Relaxed structures from a DFT study of interstitial H in amorphous In-Ga-Zn oxide (In:Ga:Zn = 2:2:1)

They can include metastable forms and reference structures, such as a clean host or a free molecule. Learned potentials proposed many of the starting structures, and made any amorphous part.

A periodic cell (Ga28HIn28O98Zn14, charge +1), relaxed in r2SCAN:
169
Lattice="12.855 0 0 0 12.855 0 0 0 12.855" pbc="T T T"
O 1.189 7.424 0.333
O 10.772 7.625 0.337
Zn 7.856 9.762 0.338
O 9.83 4.666 0.445
O 8.447 2.305 0.636
O 8.113 11.688 0.809
O 11.692 2.53 0.931
Ga 0.504 3.491 0.864
In 7.766 4.564 0.926
O 0.851 10.226 1.031
O 3.259 9.146 1.142
O 5.784 9.983 1.093
O 3.79 0.602 1.29
O 12.715 0.015 1.448
O 10.868 10.7 1.435
In 6.03 11.963 1.449
Ga 1.86 0.506 1.566
In 5.201 2.119 1.608
O 3.329 5.396 1.617
O 0.01 5.043 1.684
Ga 1.446 8.621 1.793
O 1.611 2.408 1.919
Zn 10.974 5.019 2.014
O 8.462 8.986 2.014
O 7.622 6.168 2.219
In 10.588 8.534 2.25
Ga 12.608 11.065 2.22
Ga 11.57 1.17 2.327
O 6.733 3.489 2.428
O 6.571 0.779 2.549
Ga 4.412 9.646 2.541
O 9.84 0.57 2.553
Zn 1.544 5.674 2.665
In 9.228 11.375 2.694
In 8.341 1.996 2.838
Zn 4.339 6.439 2.829
Ga 7.186 7.901 2.772
O 5.365 8.08 2.944
O 12.577 9.053 2.951
O 9.674 3.723 3.242
O 10.551 6.589 3.211
O 1.987 7.484 3.21
O 4.804 11.438 3.198
O 1.975 12.834 3.305
O 4.317 2.573 3.454
Ga 2.532 2.917 3.471
In 8.689 5.554 3.935
O 10.051 9.811 3.946
O 2.988 9.886 3.909
O 12.229 11.751 3.906
O 12.017 1.838 3.982
O 7.659 11.498 4.031
O 2.325 4.634 4.195
Ga 3.099 11.738 4.279
In 6.032 0.013 4.464
In 5.905 3.644 4.451
O 5.134 5.686 4.492
O 12.574 5.01 4.57
O 7.777 7.503 4.554
O 7.292 1.827 4.838
Ga 2.09 8.514 4.765
In 0.495 0.44 4.921
Ga 11.46 6.401 4.902
In 11.949 9.958 4.909
In 10.993 3.362 5.012
O 1.73 2.294 5.059
Zn 9.247 8.545 5.232
O 4.165 0.049 5.458
O 7.424 4.795 5.48
Ga 1.012 4.096 5.638
O 10.093 5.319 5.591
O 11.176 7.998 5.716
O 1.779 11.794 5.655
O 3.343 7.614 5.776
Ga 8.14 11.37 5.806
In 3.627 5.465 5.891
O 0.77 9.068 5.946
O 9.393 12.773 5.986
Zn 3.36 1.771 6.107
O 4.839 3.104 6.214
In 6.52 6.716 6.173
Ga 8.397 1.481 6.284
O 9.482 2.947 6.448
O 6.57 12.104 6.448
O 8.572 9.782 6.537
O 12.41 3.387 6.652
Ga 8.764 4.748 6.921
O 11.318 10.547 6.871
O 2.047 4.857 6.967
Zn 4.765 11.706 6.991
O 12.761 0.225 7.101
O 5.753 8.407 7.237
O 8.336 6.646 7.307
Ga 3.881 8.519 7.282
Ga 12.333 8.327 7.378
O 5.123 5.504 7.502
In 1.218 11.15 7.47
O 12.792 6.585 7.619
O 3.479 10.306 7.557
In 10.777 12.606 7.571
O 2.286 1.85 7.734
Ga 5.73 3.726 7.722
Ga 9.831 9.796 7.878
Zn 11.883 4.912 7.955
O 8.098 1.181 8.054
In 0.219 2.094 8.248
O 7.515 3.952 8.19
Zn 1.64 6.172 8.418
O 10.647 8.235 8.432
O 10.013 4.976 8.538
O 3.132 7.486 8.59
O 0.386 9.557 8.559
O 10.808 1.566 8.707
Ga 9.476 6.817 8.73
O 4.83 12.449 8.867
O 5.309 2.434 9.037
Ga 6.521 8.59 8.952
O 9.886 11.309 8.986
In 9.058 2.779 9.13
In 3.506 1.25 9.167
O 0.211 4.021 9.204
O 8.191 9.276 9.181
In 6.63 0.539 9.258
O 2.085 12.054 9.274
In 4.524 6.412 9.639
O 6.536 6.866 9.595
In 3.668 10.703 9.744
O 5.165 9.307 9.997
Ga 8.605 10.744 10.192
O 0.2 1.579 10.344
O 1.831 6.056 10.447
Ga 0.251 9.706 10.376
Zn 11.192 1.415 10.605
O 4.318 4.609 10.57
O 7.507 2.002 10.652
O 9.409 6.86 10.66
O 7.472 12.042 10.658
Ga 0.677 4.656 10.809
In 5.992 3.436 10.913
O 10.165 3.19 11.002
O 2.023 9.567 10.961
O 12.485 11.336 11.036
In 1.171 12.834 10.988
O 12.09 8.345 11.09
O 3.329 1.276 11.173
Zn 10.227 5.148 11.322
Zn 7.372 6.741 11.316
Zn 2.225 7.692 11.435
Ga 10.266 8.315 11.495
O 9.592 10.033 11.649
O 12.092 5.477 11.654
O 4.1 7.163 11.744
O 4.147 11.118 11.814
O 7.113 4.921 11.891
O 10.163 0.536 11.992
O 7.084 8.418 12.113
In 7.983 0.553 12.25
H 4.002 2.576 12.234
In 5.07 9.016 12.192
O 1.562 3.889 12.259
Ga 4.025 0.062 12.358
In 3.404 5.13 12.43
In 10.991 11.548 12.436
Ga 12.428 7.042 12.522
O 5.886 0.55 12.711
O 4.65 3.174 12.7
Ga 10.105 2.806 12.839
Zn 2.399 10.49 12.766
O 2.025 12.458 12.773

A periodic cell (Ga28HIn28O98Zn14, charge +1), relaxed in HSE06:
169
Lattice="12.855 0 0 0 12.855 0 0 0 12.855" pbc="T T T"
Ga 10.097 2.83 0
O 1.135 7.51 0.331
O 10.756 7.646 0.322
Zn 7.827 9.717 0.358
O 9.805 4.672 0.452
O 8.46 2.292 0.647
O 8.17 11.668 0.801
O 11.695 2.552 0.927
Ga 0.514 3.517 0.864
In 7.741 4.546 0.923
O 3.319 9.125 1.095
O 5.807 9.999 1.072
O 1.04 10.361 1.189
O 3.776 0.603 1.285
O 10.895 10.724 1.413
O 12.753 0.058 1.479
Ga 1.857 0.525 1.548
In 6.097 11.95 1.475
In 5.212 2.086 1.635
O 3.324 5.44 1.63
O 0.011 5.058 1.691
Ga 1.468 8.662 1.797
O 1.615 2.435 1.918
Zn 10.971 5.01 2.023
O 8.473 8.937 2.012
O 7.606 6.126 2.238
In 10.586 8.529 2.242
Ga 12.609 11.107 2.217
Ga 11.589 1.204 2.333
O 6.755 3.467 2.446
Ga 4.435 9.651 2.522
O 9.864 0.589 2.564
O 6.586 0.771 2.576
Zn 1.551 5.698 2.676
In 9.266 11.403 2.692
Zn 4.377 6.435 2.84
Ga 7.201 7.866 2.779
In 8.351 1.996 2.852
O 5.387 8.086 2.926
O 12.551 9.078 2.895
O 10.541 6.587 3.211
O 1.958 7.523 3.209
O 4.83 11.436 3.184
O 1.998 0.019 3.307
O 9.692 3.712 3.256
O 4.318 2.605 3.442
Ga 2.532 2.92 3.478
In 8.69 5.527 3.937
O 10.057 9.825 3.917
O 3.014 9.899 3.894
O 12.243 11.753 3.918
O 12.029 1.837 4.002
O 7.694 11.512 4.016
O 2.317 4.638 4.201
Ga 3.111 11.754 4.257
In 6.049 0.002 4.472
In 5.908 3.64 4.451
O 5.134 5.679 4.508
O 12.561 4.998 4.592
O 7.782 7.477 4.559
O 7.309 1.813 4.843
Ga 2.102 8.543 4.758
In 0.516 0.438 4.915
Ga 11.446 6.389 4.897
In 11.945 9.956 4.883
In 11.008 3.357 5.027
O 1.745 2.299 5.072
Zn 9.245 8.554 5.195
O 4.178 0.051 5.441
O 7.426 4.782 5.476
Ga 1.019 4.097 5.642
O 10.087 5.31 5.587
O 11.176 7.999 5.683
O 1.801 11.807 5.658
O 3.331 7.628 5.777
Ga 8.141 11.366 5.796
In 3.626 5.482 5.895
O 0.762 9.088 5.915
O 9.39 12.758 6.02
Zn 3.37 1.771 6.126
O 4.859 3.093 6.204
In 6.534 6.699 6.189
Ga 8.404 1.473 6.291
O 9.494 2.934 6.436
O 6.564 12.074 6.422
O 8.566 9.773 6.509
O 12.43 3.373 6.663
Ga 8.774 4.729 6.918
O 11.303 10.506 6.856
O 2.046 4.879 6.961
Zn 4.753 11.736 6.995
O 12.76 0.2 7.11
O 5.754 8.393 7.237
O 8.325 6.613 7.321
Ga 12.301 8.351 7.347
Ga 3.895 8.525 7.277
O 5.128 5.496 7.482
In 1.25 11.143 7.462
O 12.767 6.607 7.596
O 3.486 10.307 7.575
In 10.787 12.578 7.573
Ga 5.75 3.73 7.702
O 2.293 1.822 7.766
Ga 9.803 9.779 7.859
O 8.047 1.189 8.05
Zn 11.91 4.903 7.967
In 0.222 2.072 8.245
O 7.535 3.942 8.176
Zn 1.624 6.238 8.382
O 10.621 8.228 8.414
O 10.031 4.968 8.53
O 0.378 9.562 8.538
O 3.157 7.484 8.574
O 10.776 1.541 8.704
Ga 9.487 6.789 8.716
O 4.797 12.49 8.864
O 5.309 2.47 9.017
Ga 6.479 8.575 8.967
O 9.863 11.287 8.965
In 9.034 2.753 9.129
In 3.489 1.306 9.234
O 0.177 3.971 9.245
O 8.138 9.284 9.156
In 6.592 0.569 9.271
O 2.074 12.037 9.3
O 6.473 6.858 9.605
In 4.478 6.387 9.663
In 3.682 10.728 9.754
O 5.149 9.32 10.028
Ga 8.556 10.745 10.151
O 0.206 1.493 10.316
O 1.772 6.112 10.396
Ga 0.23 9.631 10.355
Zn 11.188 1.454 10.601
O 4.287 4.598 10.604
O 9.387 6.838 10.643
O 7.467 12.066 10.64
O 7.478 2.003 10.655
Ga 0.686 4.689 10.801
In 5.948 3.41 10.926
O 10.141 3.177 11.011
O 1.989 9.578 10.976
In 1.004 12.665 10.957
O 12.052 8.288 11.051
O 12.383 11.209 11.074
O 3.702 1.453 11.205
Zn 10.228 5.138 11.318
Zn 7.342 6.708 11.306
Zn 2.213 7.691 11.465
Ga 10.236 8.289 11.472
O 9.523 9.989 11.61
O 12.089 5.462 11.679
O 4.071 7.133 11.752
O 4.138 11.154 11.81
O 7.095 4.888 11.894
O 10.142 0.517 11.957
O 7.036 8.361 12.148
In 7.978 0.565 12.242
H 4.124 2.577 12.248
In 5.044 8.983 12.218
O 1.569 3.939 12.262
Ga 4.047 0.095 12.358
In 10.832 11.505 12.402
In 3.441 5.094 12.479
Ga 12.402 7.04 12.522
O 2.036 12.578 12.667
O 5.927 0.528 12.786
O 4.707 3.214 12.777
Zn 2.439 10.542 12.758

A periodic cell (Ga28HIn28O98Zn14, charge +1), relaxed in r2SCAN:
169
Lattice="12.855 0 0 0 12.855 0 0 0 12.855" pbc="T T T"
Zn 2.373 10.381 0.024
O 2.01 12.351 0.025
O 5.424 3.694 0.12
O 10.712 7.603 0.273
Zn 7.862 9.717 0.311
O 1.052 7.537 0.358
O 9.679 4.644 0.483
O 8.397 2.243 0.618
In 7.491 4.529 0.79
O 8.204 11.655 0.772
O 11.643 2.626 0.936
Ga 0.484 3.587 0.866
O 3.474 8.966 1.063
O 5.879 9.972 1.147
O 3.7 0.922 1.167
O 12.737 0.173 1.438
O 10.992 10.698 1.416
In 6.144 11.958 1.426
O 3.085 5.388 1.527
O 1.101 10.257 1.518
Ga 1.871 0.626 1.555
In 5.276 2.201 1.552
O 12.784 5.144 1.653
Zn 3.694 7.123 1.842
O 1.535 2.513 1.987
Zn 10.886 4.953 1.979
Ga 0.999 8.492 1.95
O 8.391 8.916 1.994
O 7.569 6.119 2.126
In 10.437 8.427 2.204
Ga 12.65 11.319 2.177
Ga 11.558 1.302 2.314
O 9.879 0.571 2.543
O 6.568 0.808 2.518
Ga 4.489 9.682 2.549
O 6.904 3.522 2.601
Ga 7.104 7.804 2.717
In 9.299 11.383 2.671
In 8.371 1.981 2.832
Zn 1.33 5.64 2.918
O 5.259 7.953 2.893
O 12.359 8.59 3.024
O 4.771 11.52 3.085
O 10.414 6.498 3.189
O 2.013 7.5 3.18
O 9.754 3.637 3.262
O 1.969 12.844 3.27
O 4.36 2.636 3.414
Ga 2.578 2.974 3.47
In 8.614 5.43 3.851
O 10.012 9.79 3.897
O 12.244 11.689 3.915
O 12.033 1.82 4.005
H 5.063 6.481 3.975
O 3.139 9.874 3.966
O 7.664 11.502 3.952
Ga 3.096 11.749 4.246
O 2.403 4.663 4.273
In 6.029 0.003 4.427
In 5.951 3.57 4.49
O 12.696 5.122 4.532
O 7.726 7.433 4.508
O 5.244 5.787 4.649
Ga 11.416 6.39 4.825
Ga 2.168 8.523 4.772
In 11.913 9.867 4.845
In 0.511 0.431 4.919
O 7.289 1.762 4.866
O 1.752 2.308 5.037
In 10.996 3.32 5.032
Zn 9.201 8.481 5.163
O 4.17 0.048 5.429
O 7.441 4.744 5.494
O 10.118 5.246 5.552
O 1.796 11.781 5.631
Ga 1.038 4.101 5.667
O 11.122 7.96 5.697
Ga 8.127 11.32 5.737
O 3.346 7.581 5.809
O 0.771 9.054 5.873
In 3.632 5.449 5.972
O 9.397 12.702 5.964
Zn 3.354 1.754 6.089
O 4.801 3.151 6.211
Ga 8.407 1.409 6.29
In 6.579 6.708 6.262
O 6.552 12.03 6.384
O 9.493 2.876 6.456
O 8.558 9.733 6.473
O 12.426 3.384 6.624
O 11.33 10.458 6.845
Ga 8.801 4.688 6.898
O 2.038 4.843 7.032
Zn 4.753 11.665 6.967
O 12.754 0.192 7.062
O 5.756 8.412 7.242
O 8.391 6.6 7.288
Ga 3.889 8.492 7.316
Ga 12.298 8.333 7.359
In 1.24 11.091 7.441
O 5.142 5.479 7.537
O 12.772 6.591 7.613
O 3.475 10.275 7.556
In 10.786 12.553 7.553
O 2.273 1.801 7.706
Ga 5.744 3.705 7.738
Ga 9.795 9.754 7.831
Zn 11.91 4.896 7.945
O 8.113 1.102 8.055
In 0.204 2.041 8.247
O 7.536 3.9 8.171
Zn 1.605 6.213 8.44
O 10.637 8.226 8.427
O 10.034 4.922 8.5
O 3.151 7.444 8.614
O 0.418 9.499 8.55
O 10.821 1.516 8.696
Ga 9.535 6.759 8.699
O 4.812 12.423 8.839
O 5.328 2.397 9.03
Ga 6.471 8.588 8.976
O 9.886 11.258 8.955
In 3.514 1.256 9.142
In 9.076 2.727 9.119
O 8.146 9.274 9.135
In 6.615 0.505 9.245
O 0.173 3.953 9.207
O 2.027 11.938 9.27
O 6.474 6.856 9.577
In 4.482 6.346 9.718
In 3.653 10.709 9.789
O 5.122 9.295 10.028
Ga 8.581 10.722 10.148
O 0.208 1.472 10.32
O 1.757 6.044 10.443
Ga 0.302 9.636 10.377
Zn 11.213 1.413 10.62
O 7.527 1.942 10.617
O 4.326 4.47 10.569
O 9.421 6.868 10.595
O 7.441 11.997 10.65
Ga 0.63 4.62 10.804
In 6.108 3.449 10.925
O 10.162 3.144 11.004
O 12.11 8.269 11.049
In 1.221 12.773 11.032
O 3.183 1.065 11.095
O 2.037 9.488 11.062
O 12.544 11.232 11.132
Zn 7.415 6.762 11.246
Zn 10.044 5.122 11.38
Ga 10.294 8.296 11.411
Zn 2.232 7.589 11.531
O 7.538 4.883 11.584
O 9.563 9.985 11.604
O 12.002 5.38 11.662
O 4.106 7.04 11.817
O 10.152 0.478 11.944
O 4.132 11.084 11.892
O 7.046 8.393 12.09
In 7.992 0.53 12.209
O 1.53 3.819 12.23
In 5.047 9.001 12.217
Ga 3.997 0.064 12.386
In 10.919 11.488 12.37
In 3.511 4.843 12.464
Ga 12.362 6.942 12.51
O 5.866 0.516 12.701
Ga 10.029 2.841 12.843

A periodic cell (Ga28HIn28O98Zn14, charge +1), relaxed in HSE06:
169
Lattice="12.855 0 0 0 12.855 0 0 0 12.855" pbc="T T T"
Zn 2.36 10.387 0.015
O 2.003 12.363 0.018
O 5.404 3.665 0.137
O 10.708 7.635 0.252
Zn 7.836 9.711 0.339
O 1.028 7.541 0.358
O 9.681 4.634 0.489
O 8.407 2.229 0.625
In 7.497 4.51 0.815
O 8.199 11.656 0.786
O 11.644 2.613 0.936
Ga 0.491 3.567 0.874
O 3.484 8.99 1.055
O 5.87 9.995 1.126
O 3.713 0.896 1.171
O 10.986 10.732 1.397
In 6.149 11.966 1.434
O 12.755 0.185 1.473
O 3.091 5.417 1.515
O 1.091 10.26 1.515
Ga 1.881 0.614 1.566
In 5.267 2.189 1.571
O 12.798 5.096 1.69
Zn 3.697 7.156 1.821
Ga 0.976 8.5 1.944
O 1.562 2.505 1.983
Zn 10.897 4.932 1.994
O 8.382 8.864 1.988
O 7.562 6.08 2.157
In 10.421 8.409 2.198
Ga 12.64 11.32 2.17
Ga 11.564 1.306 2.33
O 6.562 0.808 2.525
Ga 4.5 9.689 2.543
O 9.884 0.581 2.562
O 6.902 3.498 2.604
Ga 7.103 7.768 2.734
In 9.313 11.402 2.662
In 8.37 1.975 2.839
Zn 1.377 5.639 2.884
O 5.266 7.96 2.88
O 12.332 8.606 2.996
O 4.795 11.511 3.093
O 10.412 6.489 3.189
O 1.996 7.52 3.168
O 9.756 3.626 3.276
O 1.988 12.848 3.285
O 4.36 2.659 3.413
Ga 2.576 2.967 3.484
In 8.623 5.414 3.867
O 10.009 9.792 3.866
O 7.696 11.521 3.949
O 12.264 11.673 3.917
O 12.035 1.811 4.025
H 5.064 6.457 3.976
O 3.15 9.88 3.963
O 2.393 4.658 4.275
Ga 3.107 11.749 4.255
In 6.043 12.846 4.428
In 5.957 3.554 4.498
O 7.726 7.414 4.518
O 12.668 5.091 4.561
O 5.236 5.778 4.657
Ga 11.407 6.376 4.826
Ga 2.169 8.535 4.76
In 11.901 9.858 4.83
In 0.517 0.419 4.918
O 7.302 1.748 4.859
O 1.758 2.303 5.046
In 11.008 3.321 5.043
Zn 9.196 8.491 5.142
O 4.184 0.043 5.422
O 7.439 4.731 5.49
O 10.107 5.241 5.55
O 1.807 11.79 5.646
Ga 1.038 4.097 5.669
O 11.121 7.953 5.678
Ga 8.137 11.325 5.733
O 3.334 7.594 5.809
O 0.759 9.051 5.843
In 3.626 5.475 5.972
O 9.396 12.704 5.997
Zn 3.36 1.747 6.099
O 4.842 3.107 6.221
Ga 8.411 1.413 6.293
In 6.583 6.689 6.269
O 9.497 2.875 6.445
O 6.555 12.016 6.362
O 8.562 9.736 6.456
O 12.437 3.37 6.639
O 11.321 10.445 6.825
Ga 8.804 4.679 6.902
O 2.044 4.849 7.019
Zn 4.762 11.681 6.973
O 12.753 0.19 7.066
O 5.761 8.392 7.238
O 8.378 6.577 7.302
Ga 12.292 8.34 7.341
Ga 3.902 8.493 7.313
In 1.255 11.098 7.444
O 5.148 5.467 7.509
O 12.769 6.604 7.62
O 3.494 10.274 7.561
In 10.799 12.543 7.551
O 2.281 1.786 7.728
Ga 5.761 3.709 7.736
Ga 9.791 9.75 7.814
O 8.063 1.136 8.048
Zn 11.929 4.889 7.957
O 7.55 3.901 8.177
In 0.211 2.035 8.251
Zn 1.607 6.225 8.433
O 10.624 8.222 8.405
O 10.047 4.924 8.494
O 0.407 9.516 8.529
O 3.175 7.425 8.597
O 10.792 1.503 8.693
Ga 9.545 6.747 8.689
O 4.809 12.465 8.839
O 9.883 11.253 8.931
Ga 6.463 8.587 8.973
O 5.331 2.437 9.062
In 9.065 2.716 9.122
O 8.127 9.29 9.121
In 3.536 1.309 9.159
O 0.183 3.941 9.226
In 6.608 0.528 9.268
O 2.015 11.901 9.281
O 6.446 6.863 9.587
In 4.467 6.362 9.754
In 3.663 10.729 9.78
O 5.118 9.314 10.016
Ga 8.577 10.733 10.126
O 0.195 1.433 10.298
O 1.755 6.058 10.44
Ga 0.303 9.653 10.355
Zn 11.2 1.409 10.611
O 7.514 1.953 10.634
O 4.334 4.494 10.604
O 9.417 6.865 10.587
O 7.46 12.02 10.634
Ga 0.639 4.636 10.81
O 10.149 3.14 11.008
In 6.105 3.461 10.955
O 12.088 8.299 11.024
In 1.228 12.765 11.021
O 3.182 1.051 11.089
O 2.021 9.486 11.059
O 12.543 11.236 11.13
Zn 7.407 6.771 11.243
Zn 10.063 5.124 11.392
Ga 10.271 8.308 11.391
Zn 2.23 7.596 11.546
O 7.498 4.897 11.633
O 9.558 9.997 11.577
O 12.013 5.407 11.66
O 4.104 7.064 11.828
O 10.143 0.459 11.936
O 4.12 11.089 11.872
O 7.033 8.414 12.075
In 7.992 0.527 12.213
O 1.529 3.83 12.238
In 5.045 9.023 12.202
In 10.912 11.476 12.345
Ga 3.999 0.06 12.384
In 3.513 4.827 12.482
Ga 12.349 6.992 12.464
O 5.871 0.493 12.701
Ga 10.029 2.837 12.848

A periodic cell (Ga28HIn28O98Zn14, charge -1), relaxed in r2SCAN:
169
Lattice="12.855 0 0 0 12.855 0 0 0 12.855" pbc="T T T"
Ga 9.993 2.905 0.019
O 5.406 3.737 0.015
H 6.448 6.358 0.114
O 10.71 7.622 0.307
Zn 7.795 9.698 0.313
O 1.091 7.423 0.385
O 9.627 4.683 0.546
O 8.431 2.164 0.603
In 7.396 4.798 0.77
O 8.13 11.646 0.77
O 11.629 2.628 0.936
Ga 0.465 3.577 0.89
O 3.32 9.073 1.029
O 3.654 1.05 1.054
O 5.807 9.961 1.067
O 1.04 10.305 1.314
O 12.728 0.15 1.441
O 10.965 10.703 1.393
In 6.065 11.966 1.352
Ga 1.842 0.642 1.497
In 5.294 2.243 1.497
O 12.789 5.129 1.691
O 3.263 5.32 1.748
Ga 1.364 8.564 1.856
O 1.503 2.508 2.015
Zn 10.879 4.997 2.01
O 8.444 8.941 1.978
In 10.58 8.476 2.224
Ga 12.639 11.261 2.166
Ga 11.552 1.282 2.312
O 7.646 6.162 2.326
O 6.549 0.806 2.465
O 6.854 3.547 2.488
Ga 4.422 9.65 2.461
O 9.871 0.574 2.572
In 9.273 11.375 2.615
In 8.352 2.018 2.779
Zn 1.446 5.638 2.8
Ga 7.179 7.874 2.821
Zn 4.248 6.478 2.915
O 5.354 8.09 2.961
O 12.569 8.752 2.955
O 4.746 11.517 3.033
O 1.999 0.046 3.234
O 10.508 6.552 3.248
O 2.126 7.448 3.209
O 9.752 3.658 3.301
O 4.361 2.592 3.387
Ga 2.577 2.89 3.518
O 10.084 9.8 3.881
O 3.055 9.899 3.874
O 7.677 11.5 3.914
O 12.274 11.7 3.901
O 12.054 1.838 3.991
In 8.682 5.457 3.952
Ga 3.091 11.771 4.21
O 2.35 4.606 4.274
In 6.016 0.036 4.366
In 5.916 3.616 4.441
O 5.147 5.665 4.535
O 12.638 5.014 4.578
O 7.775 7.49 4.601
Ga 2.2 8.513 4.747
O 7.317 1.798 4.798
In 11.996 9.874 4.833
In 0.509 0.439 4.917
Ga 11.47 6.363 4.9
In 11.006 3.316 5.049
O 1.798 2.261 5.14
Zn 9.269 8.533 5.165
O 4.152 0.062 5.397
O 7.43 4.742 5.537
O 10.116 5.276 5.617
O 1.791 11.79 5.615
Ga 1.042 4.068 5.688
O 11.176 7.98 5.691
Ga 8.138 11.359 5.697
O 3.412 7.58 5.762
In 3.647 5.434 5.947
O 0.84 9.063 5.879
O 9.4 12.733 5.982
O 4.883 3.031 6.235
In 6.538 6.684 6.196
Ga 8.38 1.43 6.273
Zn 3.366 1.691 6.308
O 6.554 12.069 6.277
O 8.572 9.778 6.443
O 9.495 2.885 6.478
O 12.42 3.376 6.672
O 11.345 10.439 6.856
Zn 4.768 11.704 6.919
O 12.713 0.286 7.005
Ga 8.81 4.702 6.959
O 2.071 4.818 7.037
O 5.784 8.323 7.314
Ga 3.936 8.458 7.302
In 1.339 10.819 7.334
O 8.314 6.578 7.353
Ga 12.201 8.27 7.391
O 3.504 10.23 7.433
O 5.134 5.437 7.547
O 12.717 6.52 7.486
In 10.806 12.522 7.552
Ga 5.846 3.7 7.673
Ga 9.75 9.758 7.841
O 7.958 1.153 8.015
O 2.32 1.926 7.951
Zn 11.882 4.854 8.003
In 0.18 2.025 8.244
O 7.584 3.919 8.227
Zn 1.532 6.227 8.384
O 10.569 8.205 8.43
O 3.115 7.373 8.514
O 0.412 9.318 8.529
O 10.035 4.957 8.569
O 10.787 1.467 8.741
O 4.881 12.297 8.748
Ga 9.433 6.768 8.773
O 9.825 11.255 8.946
O 5.364 2.543 9.09
Ga 6.444 8.503 9.09
O 8.101 9.256 9.098
In 9.049 2.646 9.155
O 0.253 3.97 9.239
O 1.869 11.59 9.224
In 6.493 0.51 9.272
In 3.301 2.605 9.566
In 4.388 6.307 9.687
O 6.396 6.767 9.724
In 3.742 10.825 9.711
O 4.953 9.172 9.979
Ga 8.524 10.679 10.168
O 0.227 1.517 10.324
Ga 0.364 9.649 10.335
O 1.653 6.125 10.378
O 4.096 4.356 10.549
O 7.534 1.882 10.605
O 7.408 11.979 10.648
Zn 11.235 1.395 10.672
O 9.342 6.92 10.653
O 3.244 1.019 10.826
Ga 0.572 4.712 10.85
In 1.302 12.768 10.808
In 6.218 3.503 10.889
O 10.195 3.111 11.032
O 12.575 11.256 11.033
O 12.115 8.322 11.093
O 2.047 9.453 11.085
O 7.751 4.767 11.449
Zn 9.909 5.106 11.358
Ga 10.291 8.304 11.431
Zn 7.259 6.765 11.46
Zn 2.183 7.588 11.552
O 9.589 9.996 11.585
O 11.921 5.421 11.681
O 4.047 6.954 11.768
O 7.02 8.679 11.786
O 4.14 11.18 11.818
O 10.163 0.383 11.903
In 8.02 0.486 12.194
In 4.955 8.993 12.182
Ga 3.975 0.18 12.282
O 1.547 3.942 12.276
In 11.003 11.439 12.318
Ga 12.354 6.981 12.535
In 3.571 4.975 12.617
O 5.847 0.572 12.659
O 1.999 12.485 12.743
Zn 2.38 10.514 12.774
